Relaxed structures: P4132 Ta3Al2C(100) on P42/mnm SnO2(100)

2 cells of Ta3Al2C(100) on 6 of SnO2(100), with [01-1] along [010]; the film is strained by −3.5% and −4.6% in the plane and +3.7% along its normal. The learned potential PET-MAD placed the film on the substrate, for up to three pairs of terminations. DFT then relaxed up to 6 Å on each side of the interface, with the rest of the substrate held and the rest of the film rigid, and the same atoms of each slab alone.

The interface (28 Al, 14 C, 96 O, 48 Sn and 42 Ta atoms), relaxed in r2SCAN+rVV10:
228
Lattice="0 9.5039 0 -9.6145 0 0 0 0 46.08" pbc="T T F"
O -6.41 1.725 6.98
O -3.206 1.725 6.98
O -0.001 1.725 6.98
O -6.41 6.477 6.98
O -3.206 6.477 6.98
O -0.001 6.477 6.98
Sn -8.013 2.321 8.014
Sn -4.808 2.321 8.014
Sn -1.603 2.321 8.014
Sn -8.013 7.073 8.014
Sn -4.808 7.073 8.014
Sn -1.603 7.073 8.014
O -6.41 3.425 8.873
O -3.205 3.425 8.873
O 0 3.425 8.873
O -6.41 8.177 8.873
O -3.205 8.177 8.873
O 0 8.177 8.873
O -8.013 0.973 9.531
O -4.809 0.973 9.531
O -1.604 0.973 9.531
O -8.013 5.725 9.531
O -4.809 5.725 9.531
O -1.604 5.725 9.531
Sn -6.411 0.005 10.416
Sn -3.206 0.005 10.416
Sn -0.001 0.005 10.416
Sn -6.411 4.757 10.416
Sn -3.206 4.757 10.416
Sn -0.001 4.757 10.416
O -8.013 3.822 11.324
O -4.809 3.822 11.324
O -1.604 3.822 11.324
O -8.013 8.574 11.324
O -4.809 8.574 11.324
O -1.604 8.574 11.324
O -6.41 1.451 11.875
O -3.205 1.451 11.875
O 0 1.451 11.875
O -6.41 6.203 11.875
O -3.205 6.203 11.875
O 0 6.203 11.875
Sn -8.012 2.376 12.788
Sn -4.807 2.376 12.788
Sn -1.602 2.376 12.788
Sn -8.012 7.128 12.788
Sn -4.807 7.128 12.788
Sn -1.602 7.128 12.788
O -6.41 3.3 13.711
O -3.205 3.3 13.711
O 0 3.3 13.711
O -6.41 8.052 13.711
O -3.205 8.052 13.711
O 0 8.052 13.711
O -8.012 0.923 14.24
O -4.807 0.923 14.24
O -1.602 0.923 14.24
O -8.012 5.676 14.24
O -4.807 5.676 14.24
O -1.602 5.676 14.24
Sn -6.41 0 15.164
Sn -3.205 0 15.164
Sn 0 0 15.164
Sn -6.41 4.752 15.164
Sn -3.205 4.752 15.164
Sn 0 4.752 15.164
O -8.012 3.828 16.087
O -4.807 3.828 16.087
O -1.602 3.828 16.087
O -8.012 8.58 16.087
O -4.807 8.58 16.087
O -1.602 8.58 16.087
O -6.41 1.452 16.616
O -3.205 1.452 16.616
O 0 1.452 16.616
O -6.41 6.204 16.616
O -3.205 6.204 16.616
O 0 6.204 16.616
Sn -8.012 2.376 17.54
Sn -4.807 2.376 17.54
Sn -1.602 2.376 17.54
Sn -8.012 7.128 17.54
Sn -4.807 7.128 17.54
Sn -1.602 7.128 17.54
O -6.41 3.3 18.463
O -3.205 3.3 18.463
O 0 3.3 18.463
O -6.41 8.052 18.463
O -3.205 8.052 18.463
O 0 8.052 18.463
O -8.012 0.923 18.992
O -4.807 0.923 18.992
O -1.602 0.923 18.992
O -8.012 5.676 18.992
O -4.807 5.676 18.992
O -1.602 5.676 18.992
Sn -6.41 0 19.916
Sn -3.205 0 19.916
Sn 0 0 19.916
Sn -6.41 4.752 19.916
Sn -3.205 4.752 19.916
Sn 0 4.752 19.916
O -1.596 8.59 20.845
O -8.012 3.843 20.86
O -4.809 3.84 20.864
O -1.603 3.856 20.865
O -8.018 8.604 20.865
O -4.81 8.593 20.857
O -6.401 1.458 21.344
O -3.218 1.469 21.346
O -0.003 1.485 21.317
O -9.612 6.226 21.353
O -6.42 6.227 21.358
O -3.209 6.207 21.356
Sn -8.019 2.345 22.266
Sn -4.806 2.348 22.29
Sn -1.607 2.378 22.272
Sn -4.823 7.124 22.286
Sn -1.595 7.113 22.263
Sn -8.016 7.152 22.299
O -6.412 3.22 23.244
O -3.186 8.018 23.177
O -3.211 3.244 23.291
O -0.004 3.237 23.274
O -6.423 8.018 23.288
O -0.014 7.991 23.322
O -1.607 0.843 23.585
O -7.996 0.875 23.698
O -8.046 5.623 23.652
O -4.811 5.591 23.666
O -4.836 0.87 23.77
O -1.632 5.68 23.77
Sn -6.441 4.743 24.61
Sn -3.239 9.431 24.615
Sn -0.026 0.1 24.651
Sn -3.234 4.778 24.704
Sn -0.004 4.776 24.706
Sn -6.406 9.462 24.805
O -4.613 7.883 25.47
O -7.429 7.415 26.197
O -2.081 2.492 26.307
Al -2.646 0.886 26.999
O -8.02 2.817 26.999
Al -7.271 5.899 27.088
Ta -0.276 2.217 27.151
Ta -4.675 7.032 27.152
O -5.121 2.756 27.307
O -0.423 7.463 27.387
Ta -2.75 4.099 27.666
Ta -7.478 8.761 27.676
Al -6.682 1.943 27.775
Al -2.032 6.789 27.888
C -0.798 3.909 28.301
C -5.542 8.618 28.261
Ta -5.451 4.473 28.532
Ta -0.667 9.225 28.489
Al -4.259 1.977 28.846
Al -9.131 6.69 28.839
Ta -8.357 4.086 28.883
Ta -3.555 8.85 29.04
Al -8.459 1.361 29.728
Ta -1.531 2.21 29.693
Ta -6.337 6.98 29.661
Al -3.655 6.122 29.75
Ta -6.008 0.197 30.137
C -1.888 0.19 30.206
C -6.751 4.944 30.154
Ta -1.194 4.918 30.18
Al -3.651 3.714 30.64
Al -8.463 8.458 30.624
Ta -6.339 2.908 30.75
Ta -1.549 7.66 30.812
Ta -3.505 0.95 31.476
Ta -8.313 5.695 31.454
Al -9.122 3.049 31.574
Al -4.33 7.804 31.604
Ta -0.708 0.605 32.013
C -5.545 1.287 32.006
Ta -5.532 5.348 31.993
C -0.735 6.042 32.024
Al -1.942 3.055 32.457
Al -6.764 7.801 32.453
Ta -7.569 0.948 32.603
Ta -2.767 5.693 32.613
Ta -4.747 2.9 33.282
Ta -9.555 7.652 33.282
Al -7.423 3.71 33.432
Al -2.615 8.462 33.432
C -9.196 0.164 33.86
Ta -5.09 0.165 33.856
C -4.389 4.916 33.86
Ta -0.282 4.917 33.856
Al -2.613 1.369 34.275
Al -7.42 6.121 34.275
Ta -9.544 2.177 34.42
Ta -4.737 6.929 34.42
Ta -2.769 4.126 35.075
Ta -7.576 8.878 35.075
Al -6.764 2.033 35.235
Al -1.957 6.785 35.235
C -0.712 3.753 35.649
C -5.519 8.505 35.649
Ta -5.537 4.459 35.692
Ta -0.73 9.211 35.692
Al -4.3 2.066 36.094
Al -9.107 6.818 36.094
Ta -8.293 4.159 36.284
Ta -3.486 8.911 36.284
Ta -1.53 2.192 36.906
Ta -6.337 6.944 36.906
Al -8.45 1.372 37.05
Al -3.643 6.124 37.05
Ta -5.964 0.224 37.376
Ta -1.157 4.976 37.376
C -1.891 0.143 37.51
C -6.698 4.895 37.51
Al -3.518 3.656 38.032
Al -8.326 8.408 38.032
Ta -6.323 2.878 38.252
Ta -1.516 7.63 38.252
Ta -3.474 0.866 38.783
Ta -8.281 5.618 38.783
Al -9.307 3.105 38.926
Al -4.499 7.857 38.926
Ta -0.572 0.534 39.045
Ta -5.38 5.286 39.045
C -5.438 1.229 39.142
C -0.631 5.981 39.142

The strained slab of P4132 Ta3Al2C(100) alone (28 Al, 14 C and 42 Ta atoms), relaxed in r2SCAN+rVV10:
84
Lattice="0 9.5039 0 -9.6145 0 0 0 0 25.6" pbc="T T F"
Al -2.524 1.276 6.742
Al -7.331 6.028 6.742
Ta -9.607 2.063 7.006
Ta -4.8 6.815 7.006
Ta -2.787 4.093 7.542
Ta -7.595 8.845 7.542
Al -6.863 2.042 7.581
Al -2.056 6.794 7.581
C -0.763 3.8 7.94
C -5.57 8.552 7.94
Ta -5.531 4.45 8.202
Ta -0.724 9.202 8.202
Al -4.343 1.984 8.47
Al -9.15 6.736 8.47
Ta -8.387 4.105 8.689
Ta -3.58 8.857 8.689
Ta -1.528 2.176 9.379
Ta -6.335 6.928 9.379
Al -8.465 1.347 9.451
Al -3.658 6.099 9.451
Ta -6.019 0.143 9.85
C -1.925 0.154 9.903
C -6.732 4.906 9.903
Ta -1.212 4.895 9.85
Al -3.677 3.675 10.332
Al -8.484 8.427 10.332
Ta -6.363 2.872 10.507
Ta -1.556 7.623 10.507
Ta -3.521 0.921 11.165
Ta -8.328 5.673 11.165
Al -9.142 3.03 11.296
Al -4.334 7.782 11.296
Ta -0.732 0.57 11.726
C -5.555 1.248 11.719
Ta -5.539 5.322 11.726
C -0.748 6 11.719
Al -1.964 3.026 12.162
Al -6.771 7.777 12.162
Ta -7.58 0.923 12.313
Ta -2.773 5.675 12.313
Ta -4.76 2.867 12.987
Ta -9.567 7.619 12.987
Al -7.435 3.678 13.136
Al -2.628 8.429 13.136
C -9.209 0.132 13.564
Ta -5.102 0.133 13.56
C -4.402 4.883 13.564
Ta -0.295 4.885 13.56
Al -2.626 1.337 13.98
Al -7.433 6.089 13.98
Ta -9.556 2.144 14.124
Ta -4.749 6.896 14.124
Ta -2.781 4.094 14.78
Ta -7.588 8.846 14.78
Al -6.777 2.001 14.94
Al -1.97 6.753 14.94
C -0.725 3.721 15.354
Ta -5.55 4.427 15.397
C -5.532 8.473 15.354
Ta -0.743 9.179 15.397
Al -4.312 2.033 15.799
Al -9.119 6.785 15.799
Ta -8.306 4.127 15.988
Ta -3.499 8.879 15.988
Ta -1.542 2.159 16.61
Ta -6.35 6.911 16.61
Al -8.463 1.34 16.755
Al -3.655 6.092 16.755
Ta -5.976 0.192 17.081
Ta -1.169 4.944 17.081
C -1.904 0.111 17.215
C -6.711 4.863 17.215
Al -3.531 3.624 17.736
Al -8.338 8.376 17.736
Ta -6.335 2.846 17.957
Ta -1.528 7.598 17.957
Ta -3.487 0.834 18.488
Ta -8.294 5.586 18.488
Al -9.319 3.073 18.631
Al -4.512 7.825 18.631
Ta -0.585 0.501 18.749
Ta -5.392 5.253 18.749
C -5.451 1.196 18.847
C -0.643 5.948 18.847

The interface (28 Al, 14 C, 96 O, 48 Sn and 42 Ta atoms), relaxed in r2SCAN+rVV10:
228
Lattice="0 9.5039 0 -9.6145 0 0 0 0 46.08" pbc="T T F"
O -6.41 1.725 7.021
O -3.206 1.725 7.021
O -0.001 1.725 7.021
O -6.41 6.477 7.021
O -3.206 6.477 7.021
O -0.001 6.477 7.021
Sn -8.013 2.321 8.056
Sn -4.808 2.321 8.056
Sn -1.603 2.321 8.056
Sn -8.013 7.073 8.056
Sn -4.808 7.073 8.056
Sn -1.603 7.073 8.056
O -6.41 3.425 8.915
O -3.205 3.425 8.915
O 0 3.425 8.915
O -6.41 8.177 8.915
O -3.205 8.177 8.915
O 0 8.177 8.915
O -8.013 0.973 9.573
O -4.809 0.973 9.573
O -1.604 0.973 9.573
O -8.013 5.725 9.573
O -4.809 5.725 9.573
O -1.604 5.725 9.573
Sn -6.411 0.005 10.457
Sn -3.206 0.005 10.457
Sn -0.001 0.005 10.457
Sn -6.411 4.757 10.457
Sn -3.206 4.757 10.457
Sn -0.001 4.757 10.457
O -8.013 3.822 11.365
O -4.809 3.822 11.365
O -1.604 3.822 11.365
O -8.013 8.574 11.365
O -4.809 8.574 11.365
O -1.604 8.574 11.365
O -6.41 1.451 11.916
O -3.205 1.451 11.916
O 0 1.451 11.916
O -6.41 6.203 11.916
O -3.205 6.203 11.916
O 0 6.203 11.916
Sn -8.012 2.376 12.829
Sn -4.807 2.376 12.829
Sn -1.602 2.376 12.829
Sn -8.012 7.128 12.829
Sn -4.807 7.128 12.829
Sn -1.602 7.128 12.829
O -6.41 3.3 13.753
O -3.205 3.3 13.753
O 0 3.3 13.753
O -6.41 8.052 13.753
O -3.205 8.052 13.753
O 0 8.052 13.753
O -8.012 0.923 14.282
O -4.807 0.923 14.282
O -1.602 0.923 14.282
O -8.012 5.676 14.282
O -4.807 5.676 14.282
O -1.602 5.676 14.282
Sn -6.41 0 15.205
Sn -3.205 0 15.205
Sn 0 0 15.205
Sn -6.41 4.752 15.205
Sn -3.205 4.752 15.205
Sn 0 4.752 15.205
O -8.012 3.828 16.129
O -4.807 3.828 16.129
O -1.602 3.828 16.129
O -8.012 8.58 16.129
O -4.807 8.58 16.129
O -1.602 8.58 16.129
O -6.41 1.452 16.658
O -3.205 1.452 16.658
O 0 1.452 16.658
O -6.41 6.204 16.658
O -3.205 6.204 16.658
O 0 6.204 16.658
Sn -8.012 2.376 17.581
Sn -4.807 2.376 17.581
Sn -1.602 2.376 17.581
Sn -8.012 7.128 17.581
Sn -4.807 7.128 17.581
Sn -1.602 7.128 17.581
O -6.41 3.3 18.505
O -3.205 3.3 18.505
O 0 3.3 18.505
O -6.41 8.052 18.505
O -3.205 8.052 18.505
O 0 8.052 18.505
O -8.012 0.923 19.034
O -4.807 0.923 19.034
O -1.602 0.923 19.034
O -8.012 5.676 19.034
O -4.807 5.676 19.034
O -1.602 5.676 19.034
Sn -6.41 0 19.957
Sn -3.205 0 19.957
Sn 0 0 19.957
Sn -6.41 4.752 19.957
Sn -3.205 4.752 19.957
Sn 0 4.752 19.957
O -8.006 3.834 20.91
O -4.804 3.831 20.921
O -1.606 3.84 20.914
O -8.018 8.617 20.902
O -4.807 8.617 20.874
O -1.595 8.607 20.895
O -6.41 6.266 21.327
O -3.19 6.261 21.338
O -3.199 1.448 21.416
O -9.591 1.474 21.388
O -6.41 1.453 21.404
O -0.02 6.25 21.368
Sn -4.805 2.313 22.343
Sn -1.578 2.364 22.346
Sn -8.011 7.142 22.289
Sn -4.792 7.146 22.264
Sn -1.618 7.143 22.324
Sn -8.008 2.343 22.358
O -6.39 3.191 23.348
O -9.593 3.251 23.331
O -6.376 7.994 23.26
O -3.22 8.059 23.265
O -3.216 3.158 23.372
O -0.005 7.922 23.372
O -8.009 5.527 23.523
O -1.507 0.77 23.631
O -4.785 5.596 23.57
O -1.677 5.572 23.679
O -7.949 0.8 23.785
O -4.861 0.81 23.837
Sn -6.385 4.847 24.543
Sn -0.002 4.898 24.641
Sn -3.135 0.073 24.702
Sn -3.236 4.728 24.732
Sn -6.412 9.338 24.823
Sn -9.556 9.477 24.761
O -7.733 7.7 25.535
O -1.52 3.007 25.761
O -2.634 7.689 25.951
O -8.487 3.025 26.226
O -5.241 7.823 26.2
C -6.418 0.847 26.787
Ta -6.837 6.68 26.89
Ta -2.198 1.826 27.103
O -4.018 2.589 27.121
Al -7.28 3.987 27.208
Ta -3.748 6.471 27.169
Ta -8.307 1.38 27.337
Ta -0.489 4.029 27.37
C -2.106 5.265 27.437
Al -2.286 8.682 27.362
Ta -5.601 8.895 28.062
Al -3.453 3.893 28.202
Al -8.489 8.098 28.319
C -0.467 2.159 28.445
Ta -5.77 2.119 28.543
C -5.341 6.846 28.603
Ta -1.265 6.61 28.887
Al -8.364 5.597 29.059
Ta -0.772 0.153 29.269
Al -3.495 0.782 29.268
Ta -5.69 4.874 29.266
Ta -8.461 2.877 29.81
Ta -3.68 7.594 29.889
Al -7.62 0.263 30.034
Al -2.868 5.032 30.342
Ta -1.637 2.587 30.355
C -6.426 3.149 30.411
Ta -6.447 7.302 30.476
C -1.633 8.021 30.486
Al -5.213 0.233 30.965
Al -0.371 4.981 30.986
Ta -4.386 2.889 31.056
Ta -9.208 7.648 31.114
Ta -7.211 4.808 31.72
Ta -2.403 0.098 31.756
Al -9.34 0.909 31.852
Al -4.594 5.67 31.951
Ta -6.868 2.098 32.324
C -2.716 2.121 32.286
C -7.572 6.838 32.31
Ta -2.054 6.859 32.326
Al -9.34 3.311 32.756
Al -4.533 8.062 32.756
Ta -2.399 4.119 32.904
Ta -7.206 8.871 32.904
Ta -4.375 1.312 33.58
Ta -9.182 6.064 33.58
Al -5.193 3.958 33.726
Al -0.386 8.71 33.726
Ta -1.603 1.657 34.145
Ta -6.411 6.409 34.145
C -6.404 0.978 34.155
C -1.597 5.73 34.155
Al -7.632 3.964 34.582
Al -2.825 8.716 34.582
Ta -8.442 1.312 34.718
Ta -3.635 6.063 34.718
Ta -0.805 4.12 35.375
Ta -5.612 8.872 35.375
Al -3.482 3.316 35.553
Al -8.289 8.068 35.553
Ta -5.954 2.104 36.013
C -0.424 2.091 35.962
C -5.231 6.843 35.962
Ta -1.146 6.856 36.013
Al -3.513 0.887 36.434
Al -8.32 5.639 36.434
Ta -0.81 0.061 36.495
Ta -5.617 4.813 36.495
Ta -8.4 2.869 37.186
Ta -3.593 7.621 37.186
Al -7.627 0.25 37.427
Al -2.82 5.002 37.427
Ta -1.643 2.537 37.66
Ta -6.45 7.289 37.66
C -6.417 3.216 37.91
C -1.609 7.968 37.91
Al -5.116 0.147 38.346
Ta -4.406 2.887 38.319
Al -0.309 4.899 38.346
Ta -9.213 7.639 38.319
Ta -2.389 0.154 38.884
Ta -7.196 4.906 38.884
Al -9.456 0.997 39.141
Al -4.649 5.749 39.141

The strained slab of P4132 Ta3Al2C(100) alone (28 Al, 14 C and 42 Ta atoms), relaxed in r2SCAN+rVV10:
84
Lattice="0 9.5039 0 -9.6145 0 0 0 0 25.6" pbc="T T F"
C -6.5 1.031 6.697
C -1.693 5.783 6.697
Ta -1.749 1.719 6.836
Ta -6.556 6.471 6.836
Al -7.496 3.931 6.989
Al -2.689 8.683 6.989
Ta -8.451 1.362 7.106
Ta -3.644 6.114 7.106
Ta -0.79 4.183 7.556
Ta -5.598 8.935 7.556
Al -3.551 3.36 7.928
Al -8.358 8.112 7.928
C -0.422 2.142 8.332
C -5.229 6.894 8.332
Ta -5.993 2.062 8.487
Ta -1.186 6.814 8.487
Al -3.49 0.888 8.846
Al -8.297 5.64 8.846
Ta -0.807 0.074 8.971
Ta -5.615 4.826 8.971
Ta -8.457 2.849 9.592
Ta -3.649 7.601 9.592
Al -7.633 0.217 9.784
Al -2.825 4.969 9.784
Ta -1.613 2.541 10.169
C -6.423 3.257 10.222
Ta -6.42 7.293 10.169
C -1.615 8.009 10.222
Al -5.183 0.228 10.635
Al -0.375 4.98 10.636
Ta -4.366 2.884 10.821
Ta -9.173 7.636 10.821
Ta -2.391 0.082 11.469
Ta -7.199 4.834 11.47
Al -9.329 0.895 11.6
Al -4.522 5.647 11.6
Ta -6.843 2.084 12.021
C -2.729 2.105 12.033
Ta -2.036 6.836 12.021
C -7.536 6.857 12.033
Al -9.326 3.308 12.468
Al -4.519 8.06 12.468
Ta -2.385 4.117 12.617
Ta -7.192 8.869 12.617
Ta -4.361 1.31 13.292
Ta -9.168 6.062 13.292
Al -5.179 3.956 13.438
Al -0.372 8.708 13.438
C -6.39 0.976 13.867
Ta -1.589 1.655 13.857
C -1.583 5.728 13.867
Ta -6.397 6.407 13.857
Al -7.618 3.962 14.294
Al -2.811 8.714 14.294
Ta -8.428 1.31 14.43
Ta -3.621 6.061 14.43
Ta -0.791 4.118 15.087
Ta -5.598 8.87 15.087
Al -3.468 3.314 15.265
Al -8.275 8.066 15.265
Ta -5.94 2.102 15.725
C -0.41 2.088 15.674
C -5.217 6.84 15.674
Ta -1.132 6.853 15.725
Al -3.499 0.885 16.146
Al -8.306 5.637 16.146
Ta -0.796 0.059 16.207
Ta -5.603 4.811 16.207
Ta -8.386 2.867 16.898
Ta -3.579 7.619 16.898
Al -7.613 0.247 17.139
Al -2.806 4.999 17.139
Ta -1.629 2.535 17.373
Ta -6.436 7.287 17.373
C -6.402 3.214 17.622
C -1.595 7.966 17.622
Ta -4.392 2.885 18.031
Ta -9.199 7.637 18.031
Al -5.102 0.145 18.058
Al -0.295 4.897 18.058
Ta -2.375 0.152 18.596
Ta -7.182 4.904 18.596
Al -9.442 0.995 18.853
Al -4.635 5.747 18.853

The interface (28 Al, 14 C, 96 O, 48 Sn and 42 Ta atoms), relaxed in r2SCAN+rVV10:
228
Lattice="0 9.5039 0 -9.6145 0 0 0 0 44.8" pbc="T T F"
O -6.41 1.725 6.555
O -3.206 1.725 6.555
O -0.001 1.725 6.555
O -6.41 6.477 6.555
O -3.206 6.477 6.555
O -0.001 6.477 6.555
Sn -8.013 2.321 7.59
Sn -4.808 2.321 7.59
Sn -1.603 2.321 7.59
Sn -8.013 7.073 7.59
Sn -4.808 7.073 7.59
Sn -1.603 7.073 7.59
O -6.41 3.425 8.449
O -3.205 3.425 8.449
O 0 3.425 8.449
O -6.41 8.177 8.449
O -3.205 8.177 8.449
O 0 8.177 8.449
O -8.013 0.973 9.107
O -4.809 0.973 9.107
O -1.604 0.973 9.107
O -8.013 5.725 9.107
O -4.809 5.725 9.107
O -1.604 5.725 9.107
Sn -6.411 0.005 9.991
Sn -3.206 0.005 9.991
Sn -0.001 0.005 9.991
Sn -6.411 4.757 9.991
Sn -3.206 4.757 9.991
Sn -0.001 4.757 9.991
O -8.013 3.822 10.899
O -4.809 3.822 10.899
O -1.604 3.822 10.899
O -8.013 8.574 10.899
O -4.809 8.574 10.899
O -1.604 8.574 10.899
O -6.41 1.451 11.45
O -3.205 1.451 11.45
O 0 1.451 11.45
O -6.41 6.203 11.45
O -3.205 6.203 11.45
O 0 6.203 11.45
Sn -8.012 2.376 12.363
Sn -4.807 2.376 12.363
Sn -1.602 2.376 12.363
Sn -8.012 7.128 12.363
Sn -4.807 7.128 12.363
Sn -1.602 7.128 12.363
O -6.41 3.3 13.287
O -3.205 3.3 13.287
O 0 3.3 13.287
O -6.41 8.052 13.287
O -3.205 8.052 13.287
O 0 8.052 13.287
O -8.012 0.923 13.816
O -4.807 0.923 13.816
O -1.602 0.923 13.816
O -8.012 5.676 13.816
O -4.807 5.676 13.816
O -1.602 5.676 13.816
Sn -6.41 0 14.739
Sn -3.205 0 14.739
Sn 0 0 14.739
Sn -6.41 4.752 14.739
Sn -3.205 4.752 14.739
Sn 0 4.752 14.739
O -8.012 3.828 15.663
O -4.807 3.828 15.663
O -1.602 3.828 15.663
O -8.012 8.58 15.663
O -4.807 8.58 15.663
O -1.602 8.58 15.663
O -6.41 1.452 16.192
O -3.205 1.452 16.192
O 0 1.452 16.192
O -6.41 6.204 16.192
O -3.205 6.204 16.192
O 0 6.204 16.192
Sn -8.012 2.376 17.115
Sn -4.807 2.376 17.115
Sn -1.602 2.376 17.115
Sn -8.012 7.128 17.115
Sn -4.807 7.128 17.115
Sn -1.602 7.128 17.115
O -6.41 3.3 18.039
O -3.205 3.3 18.039
O 0 3.3 18.039
O -6.41 8.052 18.039
O -3.205 8.052 18.039
O 0 8.052 18.039
O -8.012 0.923 18.568
O -4.807 0.923 18.568
O -1.602 0.923 18.568
O -8.012 5.676 18.568
O -4.807 5.676 18.568
O -1.602 5.676 18.568
Sn -6.41 0 19.491
Sn -3.205 0 19.491
Sn 0 0 19.491
Sn -6.41 4.752 19.491
Sn -3.205 4.752 19.491
Sn 0 4.752 19.491
O -1.606 3.873 20.442
O -8.011 8.597 20.448
O -4.799 8.587 20.441
O -1.613 8.582 20.429
O -8.013 3.852 20.453
O -4.8 3.873 20.451
O -9.588 1.521 20.867
O -6.422 1.511 20.858
O -3.206 1.512 20.883
O -6.392 6.221 20.938
O -3.211 6.181 20.989
O -0.022 6.192 20.954
Sn -4.817 2.371 21.818
Sn -1.584 2.397 21.811
Sn -8.004 2.335 21.868
Sn -8.019 7.133 21.88
Sn -4.805 7.106 21.883
Sn -1.611 7.118 21.886
O -6.398 3.223 22.831
O -0.04 7.974 22.837
O -3.185 3.205 22.905
O 0 3.218 22.902
O -6.367 7.96 22.867
O -3.217 7.992 22.895
O -1.522 0.796 23.014
O -4.916 0.792 23.081
O -7.972 5.55 23.157
O -7.97 0.812 23.272
O -1.686 5.62 23.413
O -4.82 5.613 23.459
Sn -3.19 0.262 23.961
Sn -9.595 4.805 24.221
Sn -9.587 0.005 24.335
Sn -6.444 4.683 24.258
Sn -6.455 9.401 24.329
Sn -3.254 4.681 24.383
O -8.073 7.873 24.918
O -4.477 3.331 25.449
O -3.369 6.537 25.898
O -2.002 4.332 26.04
O -7.985 2.128 26.078
O -1.163 7.781 26.081
Ta -8.329 6.626 26.321
Ta -3.651 1.465 26.445
Al -2.869 8.326 26.441
Al -7.55 3.823 26.629
C -6.449 6.417 26.916
C -1.7 1.497 26.964
Ta -6.439 1.138 27.096
Ta -1.621 5.965 27.108
Al -5.045 3.654 27.233
Ta -9.336 1.665 27.538
Al -0.318 8.555 27.5
Ta -4.528 6.404 27.617
Ta -2.284 3.406 28.095
Ta -7.126 8.189 28.255
Al -9.337 4.33 28.402
Al -4.508 9.069 28.351
C -7.675 0.755 28.721
C -2.833 5.432 28.713
Ta -2.108 0.74 28.943
Ta -6.875 5.471 28.886
Al -4.542 2.011 29.179
Al -9.342 6.749 29.238
Ta -2.444 7.504 29.428
Ta -7.216 2.77 29.465
Ta -4.372 4.742 30.031
Ta -9.18 0.016 30.061
Al -0.408 2.637 30.214
Al -5.203 7.385 30.226
Ta -6.426 0.335 30.603
Ta -1.61 5.072 30.582
C -6.403 4.359 30.671
C -1.595 9.085 30.671
Al -2.857 2.623 31.059
Al -7.646 7.377 31.074
Ta -8.475 4.728 31.231
Ta -3.665 9.47 31.246
Ta -5.629 2.777 31.9
Ta -0.82 7.522 31.909
Al -8.324 1.965 32.048
Al -3.517 6.717 32.048
C -5.29 0.759 32.476
Ta -1.184 0.758 32.472
Ta -5.991 5.509 32.472
C -0.483 5.511 32.476
Al -3.517 4.3 32.897
Al -8.324 9.052 32.897
Ta -0.842 3.491 33.045
Ta -5.649 8.243 33.045
Ta -3.668 1.545 33.698
Ta -8.475 6.297 33.698
Al -7.662 3.645 33.871
Al -2.855 8.397 33.871
Ta -6.443 1.191 34.312
C -1.624 1.914 34.286
Ta -1.636 5.943 34.312
C -6.431 6.666 34.286
Al -5.221 3.635 34.722
Al -0.414 8.387 34.722
Ta -9.204 1.534 34.868
Ta -4.397 6.286 34.868
Ta -2.445 3.501 35.51
Ta -7.252 8.253 35.51
Al -9.363 4.287 35.698
Al -4.556 9.039 35.698
Ta -2.091 0.773 36.077
Ta -6.898 5.526 36.077
C -7.687 0.767 36.151
C -2.88 5.519 36.151
Al -4.549 1.979 36.574
Al -9.356 6.731 36.574
Ta -7.199 2.799 36.679
Ta -2.392 7.551 36.679
Ta -4.535 4.679 37.358
Ta -9.342 9.431 37.358
Al -0.291 2.629 37.642
Al -5.099 7.381 37.642
Ta -6.383 0.294 37.703
Ta -1.575 5.046 37.703
C -6.487 4.402 37.972
C -1.68 9.154 37.972
Ta -3.564 0.063 38.383
Al -2.833 2.72 38.404
Ta -8.371 4.814 38.383
Al -7.64 7.471 38.404

The strained slab of P4132 Ta3Al2C(100) alone (28 Al, 14 C and 42 Ta atoms), relaxed in r2SCAN+rVV10:
84
Lattice="0 9.5039 0 -9.6145 0 0 0 0 25.6" pbc="T T F"
Al -7.64 3.601 6.805
Al -2.833 8.353 6.805
Ta -3.599 1.488 6.852
Ta -8.406 6.24 6.852
C -1.701 1.778 7.279
C -6.508 6.53 7.279
Ta -6.41 1.259 7.537
Ta -1.603 6.011 7.537
Al -5.111 3.68 7.676
Al -0.303 8.431 7.676
Ta -9.34 1.651 7.938
Ta -4.533 6.403 7.938
Ta -2.354 3.509 8.528
Ta -7.161 8.261 8.528
Al -9.331 4.336 8.688
Al -4.524 9.088 8.688
C -7.674 0.772 9.097
C -2.866 5.524 9.097
Ta -2.093 0.782 9.206
Ta -6.9 5.534 9.205
Al -4.543 2.014 9.568
Al -9.35 6.765 9.568
Ta -7.237 2.807 9.753
Ta -2.43 7.559 9.753
Ta -9.2 0.019 10.374
Ta -4.393 4.771 10.374
Al -0.404 2.672 10.536
Al -5.212 7.424 10.536
Ta -6.43 0.362 10.938
Ta -1.623 5.114 10.938
C -6.416 4.387 10.984
C -1.609 9.139 10.984
Al -2.847 2.659 11.4
Al -7.654 7.411 11.4
Ta -3.661 0.004 11.569
Ta -8.469 4.756 11.569
Ta -5.637 2.808 12.234
Ta -0.83 7.56 12.234
Al -8.328 2.002 12.373
Al -3.52 6.754 12.373
C -5.294 0.796 12.801
Ta -1.187 0.794 12.797
Ta -5.995 5.546 12.797
C -0.487 5.548 12.801
Al -3.521 4.336 13.222
Al -8.328 9.088 13.222
Ta -0.846 3.528 13.37
Ta -5.653 8.28 13.37
Ta -3.671 1.582 14.024
Ta -8.479 6.334 14.024
Al -7.666 3.682 14.197
Al -2.858 8.434 14.197
Ta -6.447 1.228 14.637
C -1.627 1.951 14.612
Ta -1.64 5.979 14.637
C -6.435 6.703 14.612
Al -5.225 3.671 15.047
Al -0.417 8.423 15.047
Ta -9.208 1.571 15.193
Ta -4.401 6.323 15.193
Ta -2.449 3.537 15.835
Ta -7.256 8.289 15.835
Al -9.367 4.323 16.023
Al -4.56 9.075 16.023
Ta -2.094 0.81 16.402
Ta -6.902 5.562 16.402
C -7.691 0.804 16.476
C -2.883 5.556 16.476
Al -4.552 2.015 16.899
Al -9.36 6.767 16.899
Ta -7.203 2.835 17.005
Ta -2.395 7.587 17.005
Ta -4.539 4.715 17.684
Ta -9.346 9.467 17.684
Ta -6.386 0.331 18.029
Al -0.295 2.666 17.968
Ta -1.579 5.082 18.029
Al -5.102 7.418 17.968
C -6.491 4.439 18.298
C -1.683 9.191 18.298
Ta -3.568 0.099 18.708
Al -2.837 2.756 18.729
Ta -8.375 4.851 18.708
Al -7.644 7.508 18.729
